Relaxed structures: Cmcm Y3Ge4(001) on P63/mmc MnTe(0001)

4 cells of Y3Ge4(001) on 6 of MnTe(0001), with [100] along [2-1-10]; the film is strained by +1.1% and +0.5% in the plane and −0.4% along its normal. The learned potential PET-MAD placed the film on the substrate, for up to three pairs of terminations. DFT then relaxed up to 6 Å on each side of the interface, with the rest of the substrate held and the rest of the film rigid, and the same atoms of each slab alone.

The interface (32 Ge, 42 Mn, 42 Te and 24 Y atoms), relaxed in r2SCAN+rVV10:
140
Lattice="-2.0563 3.5617 0 -18.5069 -10.685 0 0 0 53.76" pbc="T T F"
Te -16.737 -9.659 7.422
Te -10.568 -6.098 7.422
Te -4.399 -2.536 7.422
Mn -16.863 -7.355 8.969
Mn -10.694 -3.793 8.969
Mn -4.526 -0.231 8.969
Mn -18.291 -10.557 9.419
Mn -12.123 -6.995 9.419
Mn -5.954 -3.433 9.419
Te -14.37 -8.295 10.625
Te -8.201 -4.733 10.625
Te -2.032 -1.171 10.625
Te -18.512 -8.311 11.147
Te -12.343 -4.749 11.147
Te -6.174 -1.188 11.147
Mn -16.357 -7.059 12.564
Mn -10.188 -3.497 12.564
Mn -4.019 0.064 12.564
Mn -12.432 -7.175 12.695
Mn -6.263 -3.613 12.695
Mn -0.094 -0.051 12.695
Te -16.451 -9.498 14.369
Te -14.394 -5.936 14.369
Te -10.282 -5.936 14.369
Te -8.225 -2.374 14.369
Te -4.113 -2.374 14.369
Te -2.056 1.187 14.369
Mn -16.451 -7.123 16.012
Mn -12.338 -7.123 16.012
Mn -10.282 -3.562 16.012
Mn -6.169 -3.562 16.012
Mn -4.113 0 16.012
Mn 0 0 16.012
Te -18.507 -8.311 17.654
Te -14.394 -8.311 17.654
Te -12.338 -4.749 17.654
Te -8.225 -4.749 17.654
Te -6.169 -1.187 17.654
Te -2.056 -1.187 17.654
Mn -16.451 -7.123 19.297
Mn -12.338 -7.123 19.297
Mn -10.282 -3.562 19.297
Mn -6.169 -3.562 19.297
Mn -4.113 0 19.297
Mn 0 0 19.297
Te -16.451 -9.498 20.94
Te -14.394 -5.936 20.94
Te -10.282 -5.936 20.94
Te -8.225 -2.374 20.94
Te -4.113 -2.374 20.94
Te -2.056 1.187 20.94
Mn -16.451 -7.123 22.583
Mn -12.338 -7.123 22.583
Mn -10.282 -3.562 22.583
Mn -6.169 -3.562 22.583
Mn -4.113 0 22.583
Mn 0 0 22.583
Te -18.507 -8.311 24.226
Te -14.394 -8.311 24.226
Te -12.338 -4.749 24.226
Te -8.225 -4.749 24.226
Te -6.169 -1.187 24.226
Te -2.056 -1.187 24.226
Mn -16.393 -7.097 25.814
Mn -10.236 -3.537 25.786
Mn -4.052 0.032 25.843
Mn -8.285 -0.04 25.921
Mn -2.137 3.509 25.924
Mn -12.459 -7.192 26.024
Te -10.285 -5.939 27.308
Te -18.487 -5.94 27.352
Te -6.17 1.174 27.436
Te -8.165 -2.352 27.803
Te -2.125 1.131 27.777
Te -14.347 -5.914 28.066
Mn -10.375 -3.616 28.753
Mn -16.634 -7.247 28.921
Mn -4.306 -0.126 29.004
Mn -20.298 -7.013 29.205
Mn -7.959 0.125 29.348
Mn -11.8 -6.787 29.456
Te -18.377 -8.281 30.772
Te -11.725 -4.37 30.92
Te -5.95 -1.096 30.983
Y -6.471 0.956 33.488
Y -10.235 -3.596 33.623
Y -19.297 -8.829 33.714
Ge -9.405 -0.743 33.748
Ge -13.059 -5.233 33.878
Y -15.877 -4.485 33.913
Ge -3.567 0.255 33.852
Ge -18.547 -6.022 33.981
Ge -5.061 -0.608 35.718
Y -7.626 -2.091 35.779
Ge -10.759 -1.526 35.764
Ge -19.963 -6.84 35.885
Ge -14.36 -5.984 35.946
Y -13.298 -2.995 35.892
Y -3.999 2.379 35.894
Y -16.875 -7.433 36.022
Ge -9.305 -0.688 37.837
Ge -12.89 -5.135 37.918
Ge -3.669 0.193 37.88
Ge -18.576 -6.042 37.96
Y -10.207 -3.584 38.046
Y -6.627 0.859 38.045
Y -19.491 -8.944 38.089
Y -15.874 -4.483 38.099
Ge -16.44 -7.189 39.435
Ge -12.841 -2.737 39.435
Ge -7.186 -1.847 39.435
Ge -3.588 2.605 39.435
Y -19.034 -6.291 40.811
Y -13.379 -5.4 40.811
Y -9.781 -0.948 40.811
Y -4.126 -0.058 40.811
Ge -16.351 -4.756 40.981
Ge -10.696 -3.865 40.981
Ge -7.097 0.587 40.981
Ge -1.442 1.477 40.981
Y -16.002 -6.925 42.92
Y -12.403 -2.473 42.92
Y -6.748 -1.583 42.92
Y -3.15 2.869 42.92
Ge -18.499 -8.361 43.024
Ge -14.9 -3.909 43.024
Ge -9.245 -3.019 43.024
Ge -5.647 1.433 43.024
Ge -16.366 -4.758 44.946
Ge -10.711 -3.867 44.946
Ge -7.112 0.585 44.946
Ge -1.457 1.475 44.946
Y -18.994 -6.276 45.166
Y -13.339 -5.385 45.166
Y -9.74 -0.933 45.166
Y -4.085 -0.043 45.166
Ge -15.937 -6.884 46.257
Ge -12.338 -2.432 46.257
Ge -6.683 -1.542 46.257
Ge -3.085 2.91 46.257

The strained slab of Cmcm Y3Ge4(001) alone (32 Ge and 24 Y atoms), relaxed in r2SCAN+rVV10:
56
Lattice="-2.0563 3.5617 0 -18.5069 -10.685 0 0 0 25.6" pbc="T T F"
Y -19.428 -8.913 6.624
Ge -18.622 -6.073 6.595
Ge -12.967 -5.183 6.594
Y -15.83 -4.461 6.624
Y -10.175 -3.57 6.624
Ge -9.369 -0.731 6.594
Ge -3.714 0.159 6.594
Y -6.576 0.882 6.623
Ge -19.986 -6.86 8.616
Ge -14.331 -5.97 8.616
Y -7.623 -2.097 8.65
Ge -10.733 -1.518 8.616
Ge -5.078 -0.628 8.616
Y -4.025 2.355 8.65
Y -16.876 -7.44 8.65
Y -13.278 -2.987 8.65
Ge -18.532 -6.022 10.667
Ge -12.877 -5.131 10.667
Ge -9.278 -0.679 10.667
Ge -3.623 0.211 10.667
Y -19.448 -8.925 10.817
Y -15.85 -4.473 10.817
Y -10.195 -3.582 10.816
Y -6.596 0.87 10.816
Ge -16.405 -7.174 12.181
Ge -12.807 -2.722 12.181
Ge -7.152 -1.832 12.181
Ge -3.553 2.62 12.181
Y -18.999 -6.276 13.557
Y -13.345 -5.385 13.557
Y -9.746 -0.933 13.557
Y -4.091 -0.043 13.557
Ge -16.316 -4.741 13.727
Ge -10.661 -3.85 13.727
Ge -7.062 0.602 13.727
Ge -1.408 1.492 13.727
Y -15.967 -6.91 15.666
Y -12.368 -2.458 15.666
Y -6.713 -1.568 15.666
Y -3.115 2.884 15.666
Ge -18.464 -8.346 15.77
Ge -14.866 -3.894 15.77
Ge -9.211 -3.004 15.77
Ge -5.612 1.448 15.77
Ge -16.331 -4.743 17.692
Ge -10.676 -3.852 17.692
Ge -7.077 0.6 17.692
Ge -1.422 1.49 17.692
Y -18.959 -6.261 17.912
Y -13.304 -5.37 17.912
Y -9.706 -0.918 17.912
Y -4.051 -0.028 17.912
Ge -15.902 -6.869 19.003
Ge -12.303 -2.417 19.003
Ge -6.648 -1.527 19.003
Ge -3.05 2.926 19.003

The interface (32 Ge, 42 Mn, 42 Te and 24 Y atoms), relaxed in r2SCAN+rVV10:
140
Lattice="-2.0563 3.5617 0 -18.5069 -10.685 0 0 0 51.84" pbc="T T F"
Te -16.737 -9.659 6.643
Te -10.568 -6.098 6.643
Te -4.399 -2.536 6.643
Mn -16.863 -7.355 8.19
Mn -10.694 -3.793 8.19
Mn -4.526 -0.231 8.19
Mn -18.291 -10.557 8.64
Mn -12.123 -6.995 8.64
Mn -5.954 -3.433 8.64
Te -14.37 -8.295 9.845
Te -8.201 -4.733 9.845
Te -2.032 -1.171 9.845
Te -18.512 -8.311 10.367
Te -12.343 -4.749 10.367
Te -6.174 -1.188 10.367
Mn -16.357 -7.059 11.785
Mn -10.188 -3.497 11.785
Mn -4.019 0.064 11.785
Mn -12.432 -7.175 11.916
Mn -6.263 -3.613 11.916
Mn -0.094 -0.051 11.916
Te -16.451 -9.498 13.59
Te -14.394 -5.936 13.59
Te -10.282 -5.936 13.59
Te -8.225 -2.374 13.59
Te -4.113 -2.374 13.59
Te -2.056 1.187 13.59
Mn -16.451 -7.123 15.232
Mn -12.338 -7.123 15.232
Mn -10.282 -3.562 15.232
Mn -6.169 -3.562 15.232
Mn -4.113 0 15.232
Mn 0 0 15.232
Te -18.507 -8.311 16.875
Te -14.394 -8.311 16.875
Te -12.338 -4.749 16.875
Te -8.225 -4.749 16.875
Te -6.169 -1.187 16.875
Te -2.056 -1.187 16.875
Mn -16.451 -7.123 18.518
Mn -12.338 -7.123 18.518
Mn -10.282 -3.562 18.518
Mn -6.169 -3.562 18.518
Mn -4.113 0 18.518
Mn 0 0 18.518
Te -16.451 -9.498 20.161
Te -14.394 -5.936 20.161
Te -10.282 -5.936 20.161
Te -8.225 -2.374 20.161
Te -4.113 -2.374 20.161
Te -2.056 1.187 20.161
Mn -16.451 -7.123 21.804
Mn -12.338 -7.123 21.804
Mn -10.282 -3.562 21.804
Mn -6.169 -3.562 21.804
Mn -4.113 0 21.804
Mn 0 0 21.804
Te -18.507 -8.311 23.447
Te -14.394 -8.311 23.447
Te -12.338 -4.749 23.447
Te -8.225 -4.749 23.447
Te -6.169 -1.187 23.447
Te -2.056 -1.187 23.447
Mn -16.444 -7.12 25.038
Mn -6.244 -3.604 25.003
Mn -4.001 0.064 24.978
Mn -12.382 -7.147 25.2
Mn -10.269 -3.553 25.176
Mn -0.105 -0.06 25.205
Te -18.549 -5.961 26.637
Te -8.156 -2.334 26.573
Te -2.253 1.072 26.864
Te -14.532 -6.015 26.969
Te -10.286 -5.937 26.971
Mn -16.716 -7.277 28.251
Mn -20.529 -7.106 28.416
Mn -8.727 -0.29 28.545
Mn -12.359 -7.131 28.587
Te -4.323 -2.491 28.841
Mn -10.785 -3.85 28.861
Te -18.518 -8.319 29.971
Te -8.697 -2.649 30.168
Te -12.782 -5 30.375
Mn -6.102 -1.144 30.399
Ge -15.393 -6.501 32.709
Ge -0.473 -0.262 32.744
Y -12.322 -7.102 32.931
Ge -9.709 -5.595 32.947
Ge -5.964 -1.057 32.911
Y -18.019 -8.017 33.078
Y -8.809 -2.699 33.211
Y -3.08 -1.766 33.159
Ge -15.169 -8.746 34.043
Ge -5.944 -3.42 34.116
Ge -2.295 1.06 34.069
Ge -11.653 -4.343 34.255
Y -18.508 -10.674 35.832
Y -14.896 -6.213 35.771
Y -9.277 -5.345 35.93
Y -5.686 -0.897 35.858
Ge -17.64 -7.789 36.048
Ge -11.997 -6.906 36.026
Ge -8.382 -2.444 36.082
Ge -2.731 -1.556 36.061
Y -15.894 -9.152 37.994
Ge -19.017 -8.604 37.995
Ge -13.362 -7.713 37.995
Y -12.295 -4.7 37.994
Y -6.64 -3.81 37.994
Ge -9.764 -3.261 37.995
Ge -4.109 -2.371 37.995
Y -3.042 0.642 37.994
Ge -17.61 -7.758 39.99
Ge -11.955 -6.868 39.99
Ge -8.356 -2.416 39.99
Ge -2.701 -1.525 39.99
Y -14.925 -6.22 40.158
Y -9.27 -5.329 40.158
Y -5.671 -0.877 40.158
Y -0.017 0.013 40.158
Ge -15.422 -8.881 41.565
Ge -11.824 -4.429 41.565
Ge -6.169 -3.538 41.565
Ge -2.57 0.914 41.565
Y -17.996 -7.993 42.922
Y -12.341 -7.103 42.922
Y -8.743 -2.65 42.922
Y -3.088 -1.76 42.922
Ge -15.32 -6.45 43.075
Ge -9.665 -5.56 43.075
Ge -6.067 -1.108 43.075
Ge -0.412 -0.217 43.075
Y -14.925 -8.595 45.044
Y -11.326 -4.143 45.044
Y -5.671 -3.253 45.044
Y -2.073 1.199 45.044
Ge -17.624 -10.146 45.125
Ge -14.025 -5.694 45.125
Ge -8.37 -4.804 45.125
Ge -4.772 -0.352 45.125

The strained slab of Cmcm Y3Ge4(001) alone (32 Ge and 24 Y atoms), relaxed in r2SCAN+rVV10:
56
Lattice="-2.0563 3.5617 0 -18.5069 -10.685 0 0 0 25.6" pbc="T T F"
Ge -15.093 -6.325 6.556
Ge -9.438 -5.435 6.556
Ge -5.839 -0.982 6.555
Ge -0.186 -0.093 6.558
Y -17.872 -7.93 7.102
Y -12.217 -7.039 7.102
Y -8.618 -2.587 7.102
Y -2.963 -1.696 7.101
Ge -14.97 -8.629 7.731
Ge -11.372 -4.177 7.732
Ge -5.716 -3.287 7.73
Ge -2.119 1.165 7.735
Y -14.942 -6.239 9.712
Y -9.287 -5.348 9.713
Y -5.689 -0.896 9.712
Y -0.034 -0.006 9.713
Ge -17.654 -7.793 9.971
Ge -11.999 -6.903 9.971
Ge -8.4 -2.451 9.971
Ge -2.746 -1.561 9.971
Y -15.933 -9.173 11.879
Ge -19.057 -8.625 11.88
Ge -13.402 -7.734 11.88
Y -12.335 -4.721 11.879
Y -6.68 -3.831 11.879
Ge -9.803 -3.282 11.88
Ge -4.148 -2.392 11.88
Y -3.081 0.621 11.879
Ge -17.649 -7.779 13.875
Ge -11.995 -6.889 13.875
Ge -8.396 -2.437 13.875
Ge -2.741 -1.546 13.875
Y -14.965 -6.241 14.043
Y -9.31 -5.35 14.043
Y -5.711 -0.898 14.043
Y -0.056 -0.008 14.043
Ge -15.462 -8.902 15.45
Ge -11.863 -4.45 15.45
Ge -6.209 -3.559 15.45
Ge -2.61 0.893 15.45
Y -18.036 -8.014 16.808
Y -12.381 -7.124 16.808
Y -8.783 -2.671 16.808
Y -3.128 -1.781 16.808
Ge -15.36 -6.471 16.96
Ge -9.705 -5.581 16.96
Ge -6.107 -1.129 16.96
Ge -0.452 -0.239 16.96
Y -14.964 -8.616 18.929
Y -11.366 -4.164 18.929
Y -5.711 -3.274 18.929
Y -2.112 1.178 18.929
Ge -17.664 -10.167 19.011
Ge -14.065 -5.715 19.011
Ge -8.41 -4.825 19.011
Ge -4.812 -0.373 19.011

The interface (32 Ge, 42 Mn, 42 Te and 24 Y atoms), relaxed in r2SCAN+rVV10:
140
Lattice="-2.0563 3.5617 0 -18.5069 -10.685 0 0 0 51.2" pbc="T T F"
Te -16.737 -9.659 6.801
Te -10.568 -6.098 6.801
Te -4.399 -2.536 6.801
Mn -16.863 -7.355 8.348
Mn -10.694 -3.793 8.348
Mn -4.526 -0.231 8.348
Mn -18.291 -10.557 8.798
Mn -12.123 -6.995 8.798
Mn -5.954 -3.433 8.798
Te -14.37 -8.295 10.004
Te -8.201 -4.733 10.004
Te -2.032 -1.171 10.004
Te -18.512 -8.311 10.526
Te -12.343 -4.749 10.526
Te -6.174 -1.188 10.526
Mn -16.357 -7.059 11.943
Mn -10.188 -3.497 11.943
Mn -4.019 0.064 11.943
Mn -12.432 -7.175 12.075
Mn -6.263 -3.613 12.075
Mn -0.094 -0.051 12.075
Te -16.451 -9.498 13.748
Te -14.394 -5.936 13.748
Te -10.282 -5.936 13.748
Te -8.225 -2.374 13.748
Te -4.113 -2.374 13.748
Te -2.056 1.187 13.748
Mn -16.451 -7.123 15.391
Mn -12.338 -7.123 15.391
Mn -10.282 -3.562 15.391
Mn -6.169 -3.562 15.391
Mn -4.113 0 15.391
Mn 0 0 15.391
Te -18.507 -8.311 17.034
Te -14.394 -8.311 17.034
Te -12.338 -4.749 17.034
Te -8.225 -4.749 17.034
Te -6.169 -1.187 17.034
Te -2.056 -1.187 17.034
Mn -16.451 -7.123 18.677
Mn -12.338 -7.123 18.677
Mn -10.282 -3.562 18.677
Mn -6.169 -3.562 18.677
Mn -4.113 0 18.677
Mn 0 0 18.677
Te -16.451 -9.498 20.32
Te -14.394 -5.936 20.32
Te -10.282 -5.936 20.32
Te -8.225 -2.374 20.32
Te -4.113 -2.374 20.32
Te -2.056 1.187 20.32
Mn -16.451 -7.123 21.962
Mn -12.338 -7.123 21.962
Mn -10.282 -3.562 21.962
Mn -6.169 -3.562 21.962
Mn -4.113 0 21.962
Mn 0 0 21.962
Te -18.507 -8.311 23.605
Te -14.394 -8.311 23.605
Te -12.338 -4.749 23.605
Te -8.225 -4.749 23.605
Te -6.169 -1.187 23.605
Te -2.056 -1.187 23.605
Mn -16.448 -7.122 25.16
Mn -10.294 -3.57 25.213
Mn -12.349 -7.13 25.266
Mn -6.154 -3.553 25.265
Mn -0.093 -0.053 25.406
Mn -4.043 0.039 25.396
Te -16.437 -9.49 26.749
Te -12.308 -2.359 26.912
Te -8.346 -2.446 26.92
Te -14.344 -5.908 27.002
Te -6.117 1.215 27.075
Te -2.084 1.171 27.295
Mn -16.423 -7.108 28.173
Mn -8.219 0.002 28.395
Mn -10.368 -3.614 28.587
Mn -14.254 -3.483 28.626
Mn -18.334 -10.586 28.99
Mn -4.257 -0.086 28.965
Te -17.989 -8.011 30.043
Te -6.946 -1.638 30.15
Te -12.293 -4.725 30.194
Ge -4.947 -0.484 31.596
Ge -14.869 -6.208 31.77
Ge -18.434 -10.643 31.883
Ge -8.985 -5.187 31.898
Y -13.733 -3.181 32.682
Y -4.527 2.134 32.92
Y -17.431 -7.69 33.013
Y -8.041 -2.269 32.969
Ge -5.097 -2.943 33.087
Ge -14.364 -8.291 33.162
Ge -1.57 1.468 33.23
Ge -10.612 -3.752 33.271
Ge -12.173 -4.657 35.007
Ge -17.851 -5.561 35.112
Y -5.471 -0.784 35.106
Ge -2.965 0.659 35.121
Y -18.322 -10.578 35.198
Y -14.693 -6.108 35.173
Y -9.012 -5.202 35.248
Ge -8.557 -0.195 35.167
Ge -14.355 -8.283 37.141
Ge -10.756 -3.831 37.141
Ge -5.101 -2.94 37.141
Ge -1.503 1.512 37.141
Y -17.325 -7.635 37.309
Y -13.726 -3.183 37.309
Y -8.071 -2.292 37.309
Y -4.473 2.16 37.309
Ge -17.861 -10.307 38.678
Ge -14.262 -5.855 38.678
Ge -8.607 -4.965 38.678
Ge -5.009 -0.513 38.678
Y -14.776 -8.529 40.059
Y -11.178 -4.077 40.059
Y -5.523 -3.187 40.059
Y -1.924 1.266 40.059
Ge -17.756 -7.877 40.204
Ge -12.101 -6.986 40.204
Ge -8.502 -2.534 40.204
Ge -2.847 -1.644 40.204
Ge -16.31 -7.041 42.249
Y -19.418 -6.463 42.222
Ge -10.655 -6.15 42.249
Y -13.764 -5.573 42.222
Ge -7.056 -1.698 42.249
Y -10.165 -1.12 42.222
Ge -1.401 -0.808 42.249
Y -4.51 -0.23 42.222
Ge -17.694 -7.845 44.27
Y -16.874 -4.995 44.262
Y -11.219 -4.105 44.262
Ge -14.095 -3.393 44.27
Ge -8.441 -2.502 44.27
Y -7.621 0.347 44.262
Y -1.966 1.238 44.262
Ge -4.842 1.95 44.27

The strained slab of Cmcm Y3Ge4(001) alone (32 Ge and 24 Y atoms), relaxed in r2SCAN+rVV10:
56
Lattice="-2.0563 3.5617 0 -18.5069 -10.685 0 0 0 25.6" pbc="T T F"
Ge -18.159 -10.481 6.69
Ge -14.547 -6.021 6.688
Ge -8.881 -5.124 6.706
Ge -5.282 -0.672 6.686
Ge -14.43 -8.328 7.746
Ge -10.836 -3.879 7.735
Ge -5.171 -2.982 7.741
Y -17.374 -7.654 7.762
Y -11.73 -6.77 7.772
Y -8.117 -2.31 7.76
Y -2.471 -1.425 7.771
Ge -1.569 1.472 7.768
Ge -17.831 -5.547 9.865
Y -9.047 -5.22 9.95
Ge -12.174 -4.655 9.863
Ge -8.577 -0.204 9.864
Ge -2.923 0.686 9.864
Y -18.298 -10.561 9.954
Y -14.706 -6.112 9.953
Y -5.453 -0.77 9.952
Ge -14.377 -8.292 11.88
Ge -10.778 -3.84 11.88
Ge -5.123 -2.95 11.88
Ge -1.525 1.502 11.88
Y -17.347 -7.644 12.049
Y -13.748 -3.192 12.049
Y -8.094 -2.302 12.049
Y -4.495 2.15 12.049
Ge -17.883 -10.317 13.418
Ge -14.284 -5.865 13.418
Ge -8.629 -4.974 13.418
Ge -5.031 -0.522 13.418
Y -14.798 -8.539 14.799
Y -11.2 -4.086 14.799
Y -5.545 -3.196 14.799
Y -1.946 1.256 14.799
Ge -17.778 -7.886 14.943
Ge -12.123 -6.996 14.943
Ge -8.524 -2.544 14.943
Ge -2.87 -1.653 14.943
Y -17.384 -10.034 16.962
Ge -16.332 -7.05 16.989
Ge -10.677 -6.16 16.989
Y -13.786 -5.582 16.962
Y -8.131 -4.692 16.962
Ge -7.079 -1.708 16.989
Ge -1.424 -0.817 16.989
Y -4.532 -0.24 16.962
Y -14.84 -8.566 19.001
Ge -17.716 -7.854 19.009
Ge -12.061 -6.964 19.009
Y -11.241 -4.114 19.001
Y -5.587 -3.224 19.001
Ge -8.463 -2.512 19.009
Ge -2.808 -1.621 19.009
Y -1.988 1.228 19.001
